Relaxed structures from a DFT study of HCl adsorbed on Mo(110) precovered with 5.3 Cl per nm²

They can include metastable forms and reference structures, such as a clean host or a free molecule. Learned potentials proposed many of the starting structures, and made any amorphous part.

A slab (Cl7HMo64), relaxed in rev-vdW-DF2 with the first 32 atoms held:
72
Lattice="10.9074 0 0 -3.6358 10.2836 0 0 0 25" pbc="T T F"
Mo 0 0 6
Mo 2.727 0 6
Mo 5.454 0 6
Mo 8.181 0 6
Mo -0.909 2.571 6
Mo 1.818 2.571 6
Mo 4.545 2.571 6
Mo 7.272 2.571 6
Mo -1.818 5.142 6
Mo 0.909 5.142 6
Mo 3.636 5.142 6
Mo 6.363 5.142 6
Mo -2.727 7.713 6
Mo 0 7.713 6
Mo 2.727 7.713 6
Mo 5.454 7.713 6
Mo 0.909 1.285 8.226
Mo 3.636 1.285 8.226
Mo 6.363 1.285 8.226
Mo 9.089 1.285 8.226
Mo 0 3.856 8.226
Mo 2.727 3.856 8.226
Mo 5.454 3.856 8.226
Mo 8.181 3.856 8.226
Mo -0.909 6.427 8.226
Mo 1.818 6.427 8.226
Mo 4.545 6.427 8.226
Mo 7.272 6.427 8.226
Mo -1.818 8.998 8.226
Mo 0.909 8.998 8.226
Mo 3.636 8.998 8.226
Mo 6.363 8.998 8.226
Mo 0.021 0.005 10.444
Mo -1.802 5.155 10.445
Mo 2.736 -0.001 10.471
Mo -0.909 2.571 10.454
Mo 1.819 2.567 10.451
Mo 4.555 2.551 10.485
Mo 7.282 2.562 10.469
Mo 3.637 5.133 10.473
Mo 6.352 5.139 10.465
Mo 0.908 5.159 10.467
Mo -2.72 7.708 10.472
Mo -0.001 7.718 10.451
Mo 2.737 7.693 10.49
Mo 5.471 7.704 10.478
Mo 1.825 10.273 10.466
Mo 4.534 10.275 10.455
Mo 0.986 1.262 12.628
Mo 9.137 1.262 12.592
Mo 3.553 1.381 12.632
Mo -0.069 3.827 12.594
Mo 2.796 3.837 12.633
Mo 8.15 3.823 12.569
Mo 5.439 3.888 12.621
Mo 7.293 6.412 12.63
Mo 1.697 6.511 12.649
Mo -1.851 9.032 12.633
Mo 0.99 8.971 12.635
Mo 3.634 9.034 12.616
Mo 6.38 8.962 12.602
Mo 6.452 1.204 12.73
Mo -0.88 6.331 12.673
Mo 4.637 6.354 12.728
Cl 4.755 0.364 14.55
Cl -0.31 2.146 14.559
Cl 6.739 3.049 14.559
Cl 2.91 5.505 14.556
Cl 4.941 8.227 14.573
Cl 8.598 6.081 14.797
Cl -1.995 9.223 15.251
H -2.168 7.871 15.388

A slab (Cl7HMo64), relaxed in rev-vdW-DF2 with the first 32 atoms held:
72
Lattice="10.9074 0 0 -3.6358 10.2836 0 0 0 25" pbc="T T F"
Mo 0 0 6
Mo 2.727 0 6
Mo 5.454 0 6
Mo 8.181 0 6
Mo -0.909 2.571 6
Mo 1.818 2.571 6
Mo 4.545 2.571 6
Mo 7.272 2.571 6
Mo -1.818 5.142 6
Mo 0.909 5.142 6
Mo 3.636 5.142 6
Mo 6.363 5.142 6
Mo -2.727 7.713 6
Mo 0 7.713 6
Mo 2.727 7.713 6
Mo 5.454 7.713 6
Mo 0.909 1.285 8.226
Mo 3.636 1.285 8.226
Mo 6.363 1.285 8.226
Mo 9.089 1.285 8.226
Mo 0 3.856 8.226
Mo 2.727 3.856 8.226
Mo 5.454 3.856 8.226
Mo 8.181 3.856 8.226
Mo -0.909 6.427 8.226
Mo 1.818 6.427 8.226
Mo 4.545 6.427 8.226
Mo 7.272 6.427 8.226
Mo -1.818 8.998 8.226
Mo 0.909 8.998 8.226
Mo 3.636 8.998 8.226
Mo 6.363 8.998 8.226
Mo 0.887 5.141 10.441
Mo 6.371 5.123 10.416
Mo 2.733 0.001 10.477
Mo 5.458 0 10.481
Mo 8.18 0.009 10.453
Mo -0.899 2.577 10.462
Mo 1.83 2.56 10.485
Mo 4.55 2.582 10.457
Mo 7.263 2.574 10.455
Mo 3.634 5.137 10.481
Mo 9.079 5.146 10.466
Mo -0.005 7.731 10.453
Mo 2.724 7.701 10.456
Mo 5.446 7.715 10.486
Mo 8.177 7.707 10.46
Mo -3.62 10.279 10.475
Mo 9.092 1.229 12.612
Mo 6.337 1.304 12.599
Mo 0.054 3.826 12.637
Mo 2.626 3.903 12.596
Mo 8.112 3.942 12.609
Mo -0.859 6.396 12.597
Mo 4.632 6.379 12.572
Mo 1.816 6.465 12.642
Mo 7.249 6.469 12.636
Mo 0.918 8.985 12.579
Mo 6.343 9.034 12.6
Mo 0.821 1.314 12.664
Mo 3.682 1.293 12.699
Mo 5.499 3.81 12.656
Mo -1.813 8.941 12.704
Mo 3.645 8.998 12.72
Cl 7.591 0.524 14.592
Cl 3.923 3.147 14.574
Cl -1.251 4.72 14.56
Cl 3.346 7.185 14.551
Cl 7.492 8.098 14.607
Cl -0.21 9.805 14.626
Cl 0.67 1.417 15.324
H 1.651 0.644 15.734

A slab (Cl7HMo64), relaxed in rev-vdW-DF2 with the first 32 atoms held:
72
Lattice="10.9074 0 0 -3.6358 10.2836 0 0 0 25" pbc="T T F"
Mo 0 0 6
Mo 2.727 0 6
Mo 5.454 0 6
Mo 8.181 0 6
Mo -0.909 2.571 6
Mo 1.818 2.571 6
Mo 4.545 2.571 6
Mo 7.272 2.571 6
Mo -1.818 5.142 6
Mo 0.909 5.142 6
Mo 3.636 5.142 6
Mo 6.363 5.142 6
Mo -2.727 7.713 6
Mo 0 7.713 6
Mo 2.727 7.713 6
Mo 5.454 7.713 6
Mo 0.909 1.285 8.226
Mo 3.636 1.285 8.226
Mo 6.363 1.285 8.226
Mo 9.089 1.285 8.226
Mo 0 3.856 8.226
Mo 2.727 3.856 8.226
Mo 5.454 3.856 8.226
Mo 8.181 3.856 8.226
Mo -0.909 6.427 8.226
Mo 1.818 6.427 8.226
Mo 4.545 6.427 8.226
Mo 7.272 6.427 8.226
Mo -1.818 8.998 8.226
Mo 0.909 8.998 8.226
Mo 3.636 8.998 8.226
Mo 6.363 8.998 8.226
Mo 7.291 2.589 10.442
Mo 2.715 7.705 10.45
Mo 5.473 7.73 10.442
Mo 8.179 0.006 10.466
Mo -0.899 2.574 10.464
Mo 1.823 2.558 10.478
Mo 4.531 2.563 10.457
Mo 0.92 5.119 10.483
Mo 3.645 5.134 10.473
Mo 6.361 5.15 10.465
Mo 9.085 5.136 10.454
Mo -2.719 7.718 10.463
Mo 0 7.699 10.464
Mo -0.898 10.262 10.487
Mo 1.826 10.277 10.469
Mo 7.27 10.279 10.457
Mo 0.987 1.256 12.636
Mo 3.634 1.321 12.631
Mo 6.336 1.291 12.602
Mo 9.001 1.284 12.619
Mo 5.494 3.841 12.615
Mo 8.266 3.78 12.649
Mo -0.09 3.939 12.639
Mo -0.834 6.396 12.627
Mo 4.515 6.427 12.607
Mo 7.177 6.425 12.617
Mo 1.804 6.468 12.61
Mo 3.681 8.981 12.6
Mo -1.908 9.081 12.642
Mo 2.833 3.802 12.738
Mo 1.004 8.937 12.716
Mo 6.447 8.924 12.652
Cl 1.111 2.932 14.548
Cl 6.979 4.718 14.547
Cl -0.708 8.057 14.547
Cl 4.961 0.447 14.555
Cl 3.089 5.695 14.568
Cl 5.147 9.849 14.553
H 4.272 3.113 15.434
Cl 4.368 3.148 16.74

A slab (Cl7HMo64), relaxed in rev-vdW-DF2 with the first 32 atoms held:
72
Lattice="10.9074 0 0 -3.6358 10.2836 0 0 0 25" pbc="T T F"
Mo 0 0 6
Mo 2.727 0 6
Mo 5.454 0 6
Mo 8.181 0 6
Mo -0.909 2.571 6
Mo 1.818 2.571 6
Mo 4.545 2.571 6
Mo 7.272 2.571 6
Mo -1.818 5.142 6
Mo 0.909 5.142 6
Mo 3.636 5.142 6
Mo 6.363 5.142 6
Mo -2.727 7.713 6
Mo 0 7.713 6
Mo 2.727 7.713 6
Mo 5.454 7.713 6
Mo 0.909 1.285 8.226
Mo 3.636 1.285 8.226
Mo 6.363 1.285 8.226
Mo 9.089 1.285 8.226
Mo 0 3.856 8.226
Mo 2.727 3.856 8.226
Mo 5.454 3.856 8.226
Mo 8.181 3.856 8.226
Mo -0.909 6.427 8.226
Mo 1.818 6.427 8.226
Mo 4.545 6.427 8.226
Mo 7.272 6.427 8.226
Mo -1.818 8.998 8.226
Mo 0.909 8.998 8.226
Mo 3.636 8.998 8.226
Mo 6.363 8.998 8.226
Mo 0.012 0.009 10.437
Mo 8.184 7.695 10.447
Mo 8.2 0.005 10.463
Mo -0.899 2.579 10.458
Mo 1.83 2.57 10.496
Mo 4.552 2.571 10.477
Mo 7.276 2.573 10.471
Mo -1.814 5.133 10.477
Mo 0.9 5.138 10.452
Mo 3.623 5.128 10.459
Mo 6.376 5.138 10.454
Mo 0.003 7.708 10.463
Mo 2.728 7.699 10.452
Mo 5.447 7.717 10.47
Mo -0.901 10.276 10.469
Mo 1.831 10.276 10.489
Mo 9.149 1.173 12.603
Mo 0.813 1.305 12.626
Mo 6.339 1.302 12.623
Mo 5.505 3.799 12.636
Mo 1.912 6.414 12.629
Mo 4.591 6.447 12.579
Mo 7.334 6.367 12.636
Mo -0.922 6.499 12.633
Mo 6.369 8.936 12.582
Mo -1.77 9.01 12.6
Mo 0.894 9.032 12.612
Mo 3.716 1.233 12.722
Mo 0.028 3.776 12.669
Mo 8.109 3.903 12.653
Mo 2.612 3.952 12.653
Mo 3.608 8.986 12.705
Cl 2.005 0.336 14.57
Cl 7.655 0.499 14.564
Cl 3.968 3.139 14.554
Cl 6.065 7.287 14.569
Cl 2.061 8.033 14.581
Cl 9.46 3.535 14.776
Cl -1.041 6.675 15.255
H -1.273 5.33 15.369

A slab (Cl7HMo64), relaxed in rev-vdW-DF2 with the first 32 atoms held:
72
Lattice="10.9074 0 0 -3.6358 10.2836 0 0 0 25" pbc="T T F"
Mo 0 0 6
Mo 2.727 0 6
Mo 5.454 0 6
Mo 8.181 0 6
Mo -0.909 2.571 6
Mo 1.818 2.571 6
Mo 4.545 2.571 6
Mo 7.272 2.571 6
Mo -1.818 5.142 6
Mo 0.909 5.142 6
Mo 3.636 5.142 6
Mo 6.363 5.142 6
Mo -2.727 7.713 6
Mo 0 7.713 6
Mo 2.727 7.713 6
Mo 5.454 7.713 6
Mo 0.909 1.285 8.226
Mo 3.636 1.285 8.226
Mo 6.363 1.285 8.226
Mo 9.089 1.285 8.226
Mo 0 3.856 8.226
Mo 2.727 3.856 8.226
Mo 5.454 3.856 8.226
Mo 8.181 3.856 8.226
Mo -0.909 6.427 8.226
Mo 1.818 6.427 8.226
Mo 4.545 6.427 8.226
Mo 7.272 6.427 8.226
Mo -1.818 8.998 8.226
Mo 0.909 8.998 8.226
Mo 3.636 8.998 8.226
Mo 6.363 8.998 8.226
Mo 1.826 2.58 10.433
Mo 7.277 2.552 10.415
Mo 9.983 2.554 10.438
Mo 0.016 7.729 10.447
Mo 8.169 7.71 10.45
Mo 2.718 0.007 10.467
Mo 5.448 0.003 10.464
Mo 4.542 2.578 10.482
Mo -1.814 5.135 10.452
Mo 0.919 5.139 10.464
Mo 3.634 5.132 10.501
Mo 6.355 5.144 10.473
Mo 2.744 7.709 10.471
Mo 5.456 7.718 10.47
Mo -3.632 10.281 10.472
Mo 4.551 10.276 10.494
Mo 0.892 1.289 12.603
Mo 3.525 1.288 12.617
Mo 9.014 1.395 12.614
Mo 0.069 3.85 12.563
Mo 5.576 3.809 12.552
Mo 8.253 3.867 12.636
Mo -0.978 6.429 12.601
Mo 1.694 6.444 12.627
Mo 7.242 6.481 12.618
Mo -1.789 8.992 12.617
Mo 3.542 9.03 12.61
Mo 6.398 1.266 12.692
Mo 4.573 6.419 12.694
Mo 0.976 8.925 12.655
Mo 6.457 8.951 12.707
Mo 2.776 3.811 12.758
Cl 10.345 0.595 14.562
Cl 4.491 4.625 14.58
Cl 1.277 4.778 14.574
Cl 8.472 5.543 14.578
Cl 4.722 8.173 14.584
Cl -0.266 9.866 14.61
Cl 6.347 1.341 15.325
H 5.323 0.552 15.575
